Relaxed structures from a DFT study of one H atom on free-standing graphene with a single C vacancy

They can include metastable forms, forms that only their symmetry keeps from distorting, and reference structures, such as a clean host or a free molecule. Many lattices were held, and may come from another functional. Learned potentials proposed many of the starting structures, and made any amorphous part.

A sheet (71 C and 1 H atoms, net moment 1 μB), relaxed in r2SCAN+rVV10:
72
Lattice="14.7365 0 0 -7.3683 12.7622 0 0 0 14" pbc="T T F"
C 9.815 0.019 6.312
C 12.268 0.061 6.33
C 9.78 1.436 6.297
C 12.194 1.467 6.283
C 8.559 2.142 6.341
C 13.449 2.106 6.33
C 10.994 2.16 6.276
C -1.255 3.527 6.334
C 11.014 3.574 6.297
C 9.792 4.278 6.341
C 12.259 4.251 6.312
C -2.46 5.665 6.339
C 1.232 12.059 6.338
C 3.685 12.085 6.334
C 7.369 0.002 6.372
C -0.182 1.263 6.427
C 7.341 1.422 6.387
C 8.563 3.563 6.366
C -0.019 4.207 6.388
C 7.339 4.27 6.427
C 0.002 5.641 6.376
C 9.807 5.692 6.387
C -1.22 6.36 6.353
C 1.228 6.36 6.409
C 11.051 6.378 6.373
C -3.668 7.79 6.421
C -1.208 7.78 6.369
C 1.246 7.788 6.39
C -2.432 8.49 6.41
C 0.021 8.496 6.371
C 2.474 8.518 6.409
C 0.026 9.917 6.369
C 2.483 9.94 6.376
C -1.2 10.623 6.41
C 1.25 10.638 6.352
C 3.715 10.674 6.388
C -1.213 12.043 6.421
C 6.183 12.287 6.427
C 4.892 1.403 6.536
C 1.123 1.957 6.548
C 6.111 2.126 6.459
C 1.17 3.439 6.473
C 3.651 3.517 6.52
C 6.112 3.549 6.462
C 2.412 4.194 6.495
C 4.881 4.25 6.49
C 2.442 5.639 6.458
C 4.899 5.679 6.485
C 7.35 5.694 6.462
C 3.676 6.385 6.473
C 6.128 6.409 6.49
C 8.582 6.407 6.459
C 3.705 7.827 6.458
C 6.148 7.841 6.521
C 8.599 7.823 6.536
C -4.889 8.499 6.514
C 4.941 8.576 6.495
C -2.418 9.904 6.465
C 4.975 10.028 6.473
C 6.234 10.811 6.548
C -2.437 12.746 6.514
C 3.641 2.092 6.59
C 7.376 8.563 6.59
C -4.858 9.901 6.645
C -3.635 10.606 6.6
C -3.636 12.018 6.644
C 2.422 1.352 6.709
C 7.408 9.987 6.709
C -6.057 10.608 6.889
C -4.848 12.703 6.888
C -5.965 11.952 7.229
H -6.789 12.427 7.724
